Relaxed structures: GaP/GaAs0.875P0.125 on GaP(110)

Each layer is strained to the substrate's lattice, and an alloy is one quasirandom cell.

Bulk GaAs0.875P0.125, strained in its (110) plane (14 As, 16 Ga and 2 P atoms), relaxed in r2SCAN+rVV10:
32
Lattice="7.6863 0 0 0 10.87 0 0 0 8.1196" pbc="T T T"
Ga 7.682 0.022 1.014
Ga 3.848 0.061 0.966
As 1.928 4.043 1.007
As 5.759 4.038 1.007
Ga 3.852 5.469 1.014
Ga 7.678 5.461 1.009
As 1.931 9.5 1.008
As 5.755 9.492 1.009
Ga 5.76 2.739 3.045
Ga 1.93 8.188 3.046
As 3.849 1.315 3.051
As 7.68 1.322 3.053
Ga 1.925 2.73 3.05
As 3.854 6.78 3.052
As 7.676 6.786 3.053
Ga 5.756 8.228 3.095
Ga 3.883 0.026 5.123
As 1.928 4.038 5.082
As 5.759 4.039 5.082
Ga 0 5.449 5.081
Ga 3.843 5.458 5.075
As 1.931 9.5 5.082
P 5.754 9.508 5.083
Ga 7.645 10.856 5.076
P 3.85 1.329 7.097
As 7.681 1.323 7.097
Ga 1.964 2.693 7.099
Ga 5.724 2.702 7.104
As 3.853 6.781 7.097
As 7.676 6.781 7.097
Ga 1.921 8.177 7.103
Ga 5.764 8.216 7.056

A superlattice of the two layers (28 As, 64 Ga and 36 P atoms), relaxed in r2SCAN:
128
Lattice="7.6863 0 0 0 10.87 0 0 0 31.6117" pbc="T T T"
Ga 3.845 0.001 0.94
P 1.93 4.049 0.944
P 5.757 9.511 0.94
P 5.758 4.048 0.961
Ga 3.847 5.401 0.983
Ga 7.683 5.388 0.968
P 1.93 9.513 0.962
Ga 7.685 10.836 0.991
P 0.002 1.345 2.89
P 3.843 1.344 2.871
Ga 1.923 2.699 2.872
Ga 5.764 2.694 2.88
P 0.001 6.774 2.87
P 3.843 6.775 2.885
Ga 1.926 8.132 2.869
Ga 5.762 8.131 2.854
P 1.921 4.061 4.794
P 5.766 4.06 4.797
Ga 0 5.421 4.798
Ga 3.844 5.417 4.805
P 1.921 9.49 4.794
P 5.766 9.49 4.784
Ga 3.843 10.848 4.79
Ga 0.001 10.85 4.803
P 0 1.34 6.723
P 3.844 1.339 6.714
Ga 1.922 2.7 6.716
Ga 5.765 2.7 6.717
P 0 6.777 6.721
P 3.844 6.777 6.724
Ga 1.923 8.135 6.718
Ga 5.765 8.136 6.714
P 1.922 4.059 8.638
P 5.765 4.059 8.638
Ga 0 5.418 8.643
Ga 3.844 5.418 8.645
P 1.922 9.495 8.638
P 5.765 9.494 8.638
Ga 0.001 10.853 8.644
Ga 3.844 10.854 8.64
P 0 1.341 10.566
P 3.844 1.34 10.566
Ga 1.922 2.699 10.56
Ga 5.765 2.699 10.558
P 0 6.777 10.566
P 3.844 6.777 10.567
Ga 1.922 8.136 10.559
Ga 5.765 8.137 10.563
P 1.922 4.061 12.478
P 5.765 4.061 12.474
Ga 0 5.414 12.488
Ga 3.843 5.413 12.487
P 1.922 9.497 12.476
P 5.765 9.497 12.486
Ga 3.843 10.85 12.491
Ga 0.001 10.85 12.488
P 0.001 1.351 14.4
P 3.842 1.353 14.406
Ga 1.919 2.697 14.389
Ga 5.767 2.691 14.379
P 0.001 6.782 14.403
P 3.842 6.783 14.399
Ga 1.921 8.123 14.38
Ga 5.765 8.121 14.393
Ga 3.845 0.057 16.36
Ga 7.683 0.055 16.353
As 1.92 4.071 16.398
As 5.766 4.069 16.379
Ga 3.847 5.501 16.361
Ga 7.682 5.507 16.371
As 1.921 9.5 16.379
As 5.764 9.495 16.402
As 3.851 1.331 18.433
As 7.678 1.337 18.412
Ga 1.925 2.747 18.431
Ga 5.761 2.762 18.416
As 3.853 6.8 18.417
As 7.674 6.805 18.434
Ga 1.926 8.208 18.429
Ga 5.758 8.249 18.492
Ga 7.644 0.008 20.447
Ga 3.841 5.476 20.443
Ga 3.882 0.047 20.507
As 1.928 4.053 20.463
As 5.757 4.055 20.459
Ga 0.001 5.463 20.456
As 1.93 9.522 20.463
P 5.753 9.529 20.474
Ga 5.765 8.232 22.439
P 3.85 1.349 22.48
As 7.681 1.341 22.472
Ga 1.963 2.711 22.481
Ga 5.724 2.721 22.484
As 3.852 6.798 22.47
As 7.676 6.796 22.473
Ga 1.92 8.194 22.483
Ga 7.681 0.039 24.509
Ga 3.848 0.076 24.464
As 1.928 4.061 24.509
As 5.758 4.055 24.509
Ga 3.852 5.487 24.509
Ga 7.677 5.477 24.506
As 1.931 9.517 24.509
As 5.754 9.508 24.51
As 3.849 1.332 26.548
As 7.68 1.341 26.548
As 3.853 6.796 26.548
As 7.676 6.802 26.548
Ga 1.93 8.205 26.55
Ga 1.926 2.748 26.553
Ga 5.759 2.757 26.55
Ga 5.755 8.243 26.596
Ga 3.882 0.045 28.618
Ga 7.644 0.007 28.573
As 1.928 4.053 28.59
As 5.758 4.054 28.594
Ga 0.001 5.47 28.576
Ga 3.842 5.48 28.573
As 1.929 9.514 28.592
P 5.754 9.523 28.585
P 3.851 1.336 30.598
As 7.68 1.334 30.602
Ga 1.965 2.714 30.617
Ga 5.722 2.728 30.632
As 3.853 6.794 30.602
As 7.676 6.794 30.598
Ga 1.921 8.205 30.631
Ga 5.765 8.246 30.57
